Relaxed surfaces of Nb3GaC (Cmcm)

Miller indices refer to the conventional cell with roughly a = 3.3 Å, b = 10.8 Å, c = 8.5 Å. A slab's termination, or an adsorbate's site, needn't be the most stable one. Unless it was free, the lattice is the bulk crystal's, which may come from another functional.

A (130) slab with H added as an adsorbate (6 C, 6 Ga, 1 H and 18 Nb atoms), relaxed in RPBE with the first 16 atoms held:
31
Lattice="7.3507 0 0 0 8.5158 0 0 0 20.7968" pbc="T T F"
Ga 2.135 6.387 5.978
Nb 7.261 4.688 6.57
Nb 7.261 8.085 6.57
C 5.177 0.053 6.702
Ga 0.924 2.129 6.718
C 5.177 4.205 6.702
Nb 4.811 6.387 6.72
Nb 3.109 0.436 7.045
Nb 3.109 3.822 7.045
Nb 5.615 2.129 7.223
Ga 7.16 6.387 8.53
Nb 2.507 6.387 8.757
C 2.93 0 9.148
C 2.93 4.258 9.148
Nb 5.107 4.704 9.097
Nb 5.107 8.07 9.097
Nb 0.752 0.45 9.219
Nb 0.752 3.808 9.219
Nb 3.365 2.129 9.525
Ga 6.049 2.129 9.761
Nb 0.229 6.387 11.081
Nb 2.755 4.682 11.253
Nb 2.755 8.092 11.253
C 0.687 4.318 11.597
Ga 4.922 6.387 11.582
C 0.687 8.455 11.597
Nb 5.943 0.443 11.749
Nb 1.019 2.129 11.659
Nb 5.943 3.815 11.749
Ga 3.684 2.129 12.284
H 6.636 2.129 12.687

A (130) slab with H added as an adsorbate (6 C, 6 Ga, 1 H and 18 Nb atoms), relaxed in RPBE with the first 16 atoms held:
31
Lattice="7.3507 0 0 0 8.5158 0 0 0 20.7968" pbc="T T F"
Ga 2.135 6.387 5.978
Nb 7.261 4.688 6.57
Nb 7.261 8.085 6.57
C 5.177 0.053 6.702
Ga 0.924 2.129 6.718
C 5.177 4.205 6.702
Nb 4.811 6.387 6.72
Nb 3.109 0.436 7.045
Nb 3.109 3.822 7.045
Nb 5.615 2.129 7.223
Ga 7.16 6.387 8.53
Nb 2.507 6.387 8.757
C 2.93 0 9.148
C 2.93 4.258 9.148
Nb 5.107 4.704 9.097
Nb 5.107 8.07 9.097
Nb 0.754 0.458 9.187
Nb 0.754 3.8 9.187
Nb 3.353 2.129 9.507
Ga 6.049 2.129 9.759
Nb 0.261 6.387 11.111
Nb 2.743 4.704 11.251
Nb 2.743 8.07 11.251
Nb 1.055 2.129 11.561
C 0.648 4.268 11.577
Ga 4.942 6.387 11.556
C 0.648 8.505 11.577
Nb 5.926 0.426 11.706
Nb 5.927 3.832 11.706
H 2.04 6.387 12.012
Ga 3.743 2.129 12.276

A (130) slab with OH added as an adsorbate (6 C, 6 Ga, 1 H, 18 Nb and 1 O atoms), relaxed in RPBE with the first 16 atoms held:
32
Lattice="7.3507 0 0 0 8.5158 0 0 0 20.7968" pbc="T T F"
Ga 2.135 6.387 5.978
Nb 7.261 4.688 6.57
Nb 7.261 8.085 6.57
C 5.177 0.053 6.702
Ga 0.924 2.129 6.718
C 5.177 4.205 6.702
Nb 4.811 6.387 6.72
Nb 3.109 0.436 7.045
Nb 3.109 3.822 7.045
Nb 5.615 2.129 7.223
Ga 7.16 6.387 8.53
Nb 2.507 6.387 8.757
C 2.93 0 9.148
C 2.93 4.258 9.148
Nb 5.107 4.704 9.097
Nb 5.107 8.07 9.097
Nb 0.749 0.46 9.22
Nb 0.749 3.797 9.22
Nb 3.363 2.129 9.523
Ga 6.043 2.129 9.78
Nb 0.229 6.387 11.073
Nb 2.777 4.667 11.254
Nb 2.777 8.107 11.254
C 0.708 4.336 11.568
Ga 4.932 6.387 11.578
C 0.709 8.437 11.568
Nb 0.984 2.129 11.7
Nb 5.955 0.432 11.771
Nb 5.954 3.825 11.771
Ga 3.607 2.129 12.273
O 6.689 2.129 13.155
H 6.724 2.13 14.124

A (130) slab with OH added as an adsorbate (6 C, 6 Ga, 1 H, 18 Nb and 1 O atoms), relaxed in RPBE with the first 16 atoms held:
32
Lattice="7.3507 0 0 0 8.5158 0 0 0 20.7968" pbc="T T F"
Ga 2.135 6.387 5.978
Nb 7.261 4.688 6.57
Nb 7.261 8.085 6.57
C 5.177 0.053 6.702
Ga 0.924 2.129 6.718
C 5.177 4.205 6.702
Nb 4.811 6.387 6.72
Nb 3.109 0.436 7.045
Nb 3.109 3.822 7.045
Nb 5.615 2.129 7.223
Ga 7.16 6.387 8.53
Nb 2.507 6.387 8.757
C 2.93 0 9.148
C 2.93 4.258 9.148
Nb 5.107 4.704 9.097
Nb 5.107 8.07 9.097
Nb 0.738 0.448 9.207
Nb 0.737 3.807 9.205
Nb 3.337 2.139 9.501
Ga 6.035 2.08 9.849
Nb 0.259 6.427 11.068
Nb 2.774 4.753 11.235
Nb 2.777 8.133 11.24
Nb 1.075 2.168 11.574
C 0.707 4.35 11.583
Ga 4.956 6.434 11.557
C 0.731 8.502 11.573
Nb 5.961 3.904 11.711
Nb 6.048 0.448 12.128
Ga 3.745 2.248 12.262
O 6.097 0.281 14.04
H 6.457 8.183 14.694

A (130) slab (8 C, 8 Ga and 24 Nb atoms), relaxed in RPBE:
40
Lattice="7.3507 0 0 0 8.5158 0 0 0 23.2353" pbc="T T F"
Ga 2.115 6.387 7.252
Nb 4.807 6.387 7.85
C 5.16 0.051 7.894
C 5.16 4.207 7.894
Nb 7.259 4.72 7.874
Nb 7.259 8.054 7.874
Ga 0.914 2.129 8.03
Nb 3.077 0.423 8.281
Nb 3.077 3.835 8.281
Nb 5.59 2.129 8.419
Ga 7.179 6.387 9.894
Nb 2.523 6.387 10.035
Nb 5.077 4.657 10.206
Nb 5.077 8.117 10.206
C 2.918 0.005 10.426
C 2.918 4.253 10.426
Nb 0.772 0.426 10.601
Nb 0.772 3.832 10.601
Nb 3.357 2.129 10.748
Ga 6.046 2.129 10.99
Ga 4.954 6.387 12.245
Nb 0.293 6.387 12.487
Nb 2.877 4.684 12.634
Nb 2.877 8.09 12.634
C 0.731 4.263 12.809
C 0.731 8.511 12.809
Nb 5.923 0.399 13.029
Nb 5.923 3.859 13.029
Nb 1.126 2.129 13.2
Ga 3.821 2.129 13.341
Nb 5.41 6.387 14.817
Nb 0.572 4.681 14.954
Nb 0.572 8.093 14.954
Ga 2.735 6.387 15.205
C 5.839 4.309 15.341
C 5.839 8.465 15.341
Nb 3.741 0.462 15.361
Nb 6.193 2.129 15.386
Nb 3.741 3.796 15.361
Ga 1.534 2.129 15.984

A (130) slab with H added as an adsorbate (8 C, 8 Ga, 1 H and 24 Nb atoms), relaxed in RPBE with the first 20 atoms held:
41
Lattice="7.3507 0 0 0 8.5158 0 0 0 23.2353" pbc="T T F"
Ga 2.115 6.387 6.002
C 5.16 0.051 6.644
C 5.16 4.207 6.644
Nb 7.259 4.72 6.624
Nb 4.807 6.387 6.6
Nb 7.259 8.054 6.624
Ga 0.914 2.129 6.78
Nb 3.077 0.423 7.031
Nb 3.077 3.835 7.031
Nb 5.59 2.129 7.169
Ga 7.179 6.387 8.644
Nb 2.523 6.387 8.785
Nb 5.077 4.657 8.956
Nb 5.077 8.117 8.956
C 2.918 0.005 9.176
C 2.918 4.253 9.176
Nb 0.772 0.426 9.351
Nb 0.772 3.832 9.351
Nb 3.357 2.129 9.498
Ga 6.046 2.129 9.74
Ga 4.953 6.387 10.993
Nb 0.292 6.387 11.244
Nb 2.875 4.681 11.383
Nb 2.875 8.093 11.383
C 0.726 4.261 11.559
C 0.726 8.513 11.559
Nb 5.918 0.405 11.783
Nb 5.918 3.853 11.783
Nb 1.137 2.129 11.939
Ga 3.821 2.129 12.089
Nb 5.401 6.387 13.564
Nb 0.579 4.67 13.705
Nb 0.579 8.104 13.705
Ga 2.725 6.387 13.935
Nb 3.733 0.468 14.13
Nb 3.733 3.789 14.13
C 5.846 4.316 14.086
C 5.846 8.458 14.086
Nb 6.171 2.129 14.172
Ga 1.489 2.129 14.694
H 4.387 2.129 15.114

A (130) slab with H added as an adsorbate (8 C, 8 Ga, 1 H and 24 Nb atoms), relaxed in RPBE with the first 20 atoms held:
41
Lattice="7.3507 0 0 0 8.5158 0 0 0 23.2353" pbc="T T F"
Ga 2.115 6.387 6.002
C 5.16 0.051 6.644
C 5.16 4.207 6.644
Nb 7.259 4.72 6.624
Nb 4.807 6.387 6.6
Nb 7.259 8.054 6.624
Ga 0.914 2.129 6.78
Nb 3.077 0.423 7.031
Nb 3.077 3.835 7.031
Nb 5.59 2.129 7.169
Ga 7.179 6.387 8.644
Nb 2.523 6.387 8.785
Nb 5.077 4.657 8.956
Nb 5.077 8.117 8.956
C 2.918 0.005 9.176
C 2.918 4.253 9.176
Nb 0.772 0.426 9.351
Nb 0.772 3.832 9.351
Nb 3.357 2.129 9.498
Ga 6.046 2.129 9.74
Ga 4.957 6.387 11.02
Nb 0.29 6.387 11.23
Nb 2.877 4.683 11.382
Nb 2.877 8.091 11.382
C 0.734 4.271 11.57
C 0.734 8.502 11.57
Nb 5.931 0.406 11.777
Nb 5.931 3.852 11.777
Nb 1.123 2.129 11.922
Ga 3.824 2.129 12.079
Nb 5.449 6.387 13.614
Nb 0.58 4.701 13.716
Nb 0.58 8.073 13.716
Ga 2.761 6.387 13.931
Nb 3.73 0.459 14.092
Nb 6.217 2.129 14.142
Nb 3.73 3.799 14.092
C 5.814 4.262 14.078
C 5.814 8.512 14.078
H 7.243 6.387 14.511
Ga 1.561 2.129 14.696
